Relaxed point defects in PtCu (R-3m)

Each is one defect in a periodic cell, named by the atoms that it adds and removes. Nearby atoms may have rearranged, and its site needn't be the most stable one. Unless it was free, the lattice is the bulk crystal's, which may come from another functional.

One Cu vacancy (Cu23Pt24), relaxed in r2SCAN:
47
Lattice="-8.1604 -4.7114 0 0 9.4228 0 -2.7201 3.1409 -8.4984" pbc="T T T"
Cu -8.171 -0.005 -6.371
Cu -9.522 2.361 -6.374
Cu -6.799 2.35 -6.374
Cu -4.081 2.354 -6.373
Cu -8.15 4.717 -6.377
Cu -5.433 4.708 -6.37
Cu -2.727 4.715 -6.378
Cu -9.521 7.07 -6.373
Cu -6.8 7.064 -6.375
Cu -4.079 7.069 -6.375
Cu -5.444 9.416 -6.379
Cu -2.716 9.429 -6.369
Pt -6.804 -0.785 -4.248
Pt -8.161 1.568 -4.247
Pt -5.431 1.574 -4.244
Pt -2.72 1.589 -4.231
Pt -6.797 3.926 -4.246
Pt -4.063 3.917 -4.232
Pt -1.377 3.918 -4.233
Pt -8.168 6.287 -4.241
Pt -5.439 6.28 -4.247
Pt -2.72 6.273 -4.244
Pt -4.078 8.64 -4.248
Pt -1.36 8.641 -4.246
Cu -8.173 -1.567 -2.125
Cu -5.441 -1.57 -2.126
Cu -6.8 0.785 -2.125
Cu -4.075 0.794 -2.125
Cu -1.365 0.794 -2.123
Cu -8.16 3.14 -2.123
Cu -5.427 3.138 -2.125
Cu -6.8 5.497 -2.125
Cu -4.075 5.488 -2.126
Cu -1.365 5.488 -2.125
Cu -2.72 7.852 -2.125
Pt -6.804 -2.355 -0.003
Pt -5.439 0.002 -0.002
Pt -2.721 0.009 -0.006
Pt -0.002 0.002 -0.002
Pt -6.797 2.355 -0.001
Pt -4.063 2.364 -0.016
Pt -1.377 2.365 -0.017
Pt -5.432 4.706 -0.008
Pt -2.721 4.693 -0.019
Pt -0.009 4.708 -0.006
Pt -4.081 7.064 -0.003
Pt -1.362 7.064 -0.001
